Relaxed structures: R-3c Ga2O3(0001) on R-3c RhF3(0001)

2 cells of Ga2O3(0001) on 2 of RhF3(0001), with [1-210] along [11-20]; the film is strained by −3.0% and −3.0% in the plane and +2.3% along its normal. The learned potential PET-MAD placed the film on the substrate, for up to three pairs of terminations. DFT then relaxed up to 6 Å on each side of the interface, with the rest of the substrate held and the rest of the film rigid, and the same atoms of each slab alone.

The interface (60 F, 32 Ga, 48 O and 20 Rh atoms), relaxed in r2SCAN+rVV10:
160
Lattice="-2.4186 4.189 0 -7.2556 -4.189 0 0 0 53.76" pbc="T T F"
F -8.454 0.056 7.225
F -5.666 0.675 7.265
Rh -6.827 -0.967 7.426
F -7.96 -2.611 7.604
F -5.062 -1.78 7.648
F -3.354 2.964 7.625
F -3.136 -0.116 7.734
Rh -4.674 -0.178 8.739
Rh -0.089 0.044 8.672
F -6.4 -2.765 9.845
F -4.05 1.367 9.834
F -1.677 2.8 9.81
F -6.401 -0.036 9.931
F -3.862 -1.394 10.034
F -1.582 -0.015 9.954
Rh -7.231 1.384 11.028
Rh -2.435 1.405 10.998
F -5.629 -1.371 12.149
F -8.091 0 12.149
F -3.254 0 12.149
F -5.629 1.371 12.149
F -0.791 1.371 12.149
F -3.21 2.818 12.149
Rh -7.256 -1.396 13.278
Rh -2.419 -1.396 13.278
F -6.42 -2.793 14.406
F -4.046 -1.422 14.406
F -6.464 0.026 14.406
F -1.627 0.026 14.406
F -4.001 1.396 14.406
F -1.627 2.767 14.406
Rh -4.837 0 15.535
Rh 0 0 15.535
F -8.047 -2.767 16.663
F -5.673 -1.396 16.663
F -8.047 -0.025 16.663
F -3.21 -0.025 16.663
F -5.629 1.422 16.663
F -3.254 2.793 16.663
Rh -4.837 -2.793 17.792
Rh -2.418 1.396 17.792
F -6.464 -2.818 18.92
F -4.046 -1.371 18.92
F -6.42 0 18.92
F -1.583 0 18.92
F -4.046 1.371 18.92
F -1.627 2.818 18.92
Rh -7.256 -1.396 20.049
Rh -2.418 -1.396 20.049
F -5.629 -1.422 21.177
F -8.047 0.026 21.177
F -3.21 0.025 21.177
F -5.673 1.396 21.177
F -0.836 1.396 21.177
F -3.21 2.767 21.177
Rh -4.837 0 22.306
Rh 0 0 22.306
F -6.461 -2.781 23.446
F -8.835 -1.397 23.425
F -4.016 -1.401 23.443
F -6.46 -0.024 23.436
F -1.631 -0.015 23.432
F -4.037 1.429 23.424
Rh -7.254 1.384 24.574
Rh -2.418 1.409 24.56
F -5.646 -1.371 25.689
F -8.111 -0.044 25.679
F -3.279 0.016 25.674
F -0.782 1.331 25.686
F -5.59 1.38 25.667
F -3.191 2.867 25.67
Rh -7.282 -1.441 26.812
Rh -2.404 -1.351 26.785
F -4.043 -1.511 27.894
F -6.581 0.078 27.923
F -3.937 1.435 27.895
F -6.355 -2.774 27.987
F -1.737 0.076 27.994
F -1.626 2.688 27.968
Rh -4.845 -0.009 28.987
Ga -5.123 -2.957 29.441
Ga -2.225 1.463 29.384
O -3.346 0.018 30.244
O -5.736 1.244 30.183
O -7.939 -2.917 30.307
O -5.554 -1.331 30.261
O -8.164 -0.156 30.337
O -3.224 2.743 30.267
Ga -4.849 2.7 31.099
Ga -7.279 -1.477 31.248
Ga -2.462 4.076 31.474
Ga -4.819 -0.096 31.791
O -6.533 -2.778 32.55
O -3.894 -1.53 32.516
O -1.708 -0.213 32.507
O -8.761 -1.433 32.599
O -6.491 -0.21 32.591
O -4.117 1.423 32.564
Ga -7.291 1.29 33.429
Ga -2.404 1.311 33.39
Ga -7.279 -1.503 33.992
Ga -4.832 2.704 33.963
O -5.585 -1.611 34.835
O -3.171 0.023 34.816
O -5.79 1.309 34.833
O -0.959 1.29 34.841
O -3.164 2.575 34.841
O -7.994 0.025 34.854
Ga -4.846 -0.096 35.703
Ga -2.428 4.093 35.703
Ga -7.264 1.3 36.247
Ga -2.427 1.3 36.247
O -6.526 -3.01 37.119
O -4.108 -1.373 37.117
O -6.321 -0.095 37.12
O -1.483 -0.095 37.12
O -4.108 1.179 37.119
O -1.689 2.816 37.117
Ga -7.264 -1.493 37.99
Ga -4.846 2.696 37.99
Ga -4.846 -0.096 38.536
Ga -2.428 4.093 38.536
O -8.001 -2.768 39.407
O -5.791 -1.493 39.407
O -8.003 -0.216 39.409
O -3.166 -0.216 39.409
O -5.582 1.421 39.407
O -3.373 2.696 39.407
Ga -7.265 1.3 40.281
Ga -2.428 1.3 40.281
Ga -7.264 -1.493 40.825
Ga -4.846 2.696 40.825
O -6.321 -2.888 41.698
O -4.108 -1.614 41.697
O -6.526 0.023 41.695
O -1.689 0.023 41.695
O -3.902 1.301 41.698
O -1.689 2.575 41.697
Ga -4.845 -0.097 42.571
Ga -2.427 4.093 42.571
Ga -7.264 1.3 43.106
Ga -2.427 1.3 43.106
O -5.606 -1.39 43.992
O -8.183 -0.108 43.992
O -3.346 -0.108 43.992
O -5.587 1.209 43.993
O -0.75 1.209 43.993
O -3.187 2.799 43.992
Ga -7.264 -1.493 45.018
Ga -4.846 2.696 45.018
Ga -4.845 -0.096 45.342
Ga -2.427 4.093 45.342
O -6.587 -2.828 46.296
O -8.76 -1.411 46.298
O -3.923 -1.411 46.298
O -6.446 -0.238 46.295
O -1.609 -0.238 46.295
O -4.169 1.361 46.296
Ga -7.265 1.3 46.503
Ga -2.428 1.3 46.503

The strained slab of R-3c Ga2O3(0001) alone (32 Ga and 48 O atoms), relaxed in r2SCAN+rVV10:
80
Lattice="-2.4186 4.189 0 -7.2556 -4.189 0 0 0 30.24" pbc="T T F"
Ga -7.263 1.303 6.917
Ga -2.426 1.303 6.917
O -7.938 -2.945 7.092
O -5.665 -1.346 7.092
O -8.186 -0.177 7.092
O -3.349 -0.178 7.092
O -5.519 1.244 7.092
O -3.247 2.843 7.092
Ga -7.263 -1.489 8.05
Ga -4.844 2.7 8.05
Ga -4.844 -0.093 8.371
Ga -2.426 4.096 8.371
O -6.519 -2.796 9.393
O -8.766 -1.48 9.393
O -3.929 -1.48 9.394
O -6.503 -0.192 9.393
O -1.666 -0.192 9.393
O -4.101 1.393 9.393
Ga -7.263 1.303 10.29
Ga -2.426 1.304 10.29
Ga -7.263 -1.489 10.812
Ga -4.844 2.7 10.812
O -5.587 -1.609 11.689
O -7.997 0.022 11.689
O -3.16 0.023 11.689
O -5.787 1.308 11.689
O -0.95 1.308 11.689
O -3.168 2.58 11.689
Ga -4.845 -0.092 12.556
Ga -2.426 4.097 12.556
Ga -7.263 1.303 13.101
Ga -2.425 1.303 13.101
O -6.525 -3.006 13.973
O -4.106 -1.37 13.971
O -6.319 -0.092 13.974
O -1.482 -0.092 13.974
O -4.106 1.183 13.973
O -1.688 2.82 13.971
Ga -7.263 -1.489 14.844
Ga -4.844 2.7 14.844
Ga -4.845 -0.093 15.39
Ga -2.426 4.096 15.39
O -7.999 -2.764 16.261
O -5.79 -1.49 16.261
O -8.001 -0.213 16.263
O -3.164 -0.213 16.263
O -5.58 1.425 16.261
O -3.371 2.699 16.261
Ga -7.263 1.304 17.134
Ga -2.426 1.304 17.134
Ga -7.263 -1.489 17.679
Ga -4.844 2.7 17.679
O -6.525 0.027 18.549
O -1.688 0.027 18.549
O -6.319 -2.884 18.552
O -4.106 -1.61 18.551
O -3.9 1.305 18.552
O -1.688 2.579 18.551
Ga -4.844 -0.093 19.425
Ga -2.425 4.096 19.425
Ga -7.263 1.303 19.96
Ga -2.426 1.303 19.96
O -5.604 -1.387 20.846
O -8.182 -0.105 20.846
O -3.344 -0.105 20.846
O -5.586 1.213 20.847
O -0.749 1.213 20.847
O -3.185 2.802 20.846
Ga -7.263 -1.489 21.872
Ga -4.844 2.7 21.872
Ga -4.844 -0.093 22.195
Ga -2.425 4.096 22.195
O -6.586 -2.825 23.15
O -6.444 -0.235 23.149
O -1.607 -0.235 23.149
O -4.167 1.365 23.15
O -8.758 -1.407 23.152
O -3.921 -1.407 23.152
Ga -7.263 1.303 23.357
Ga -2.426 1.303 23.357
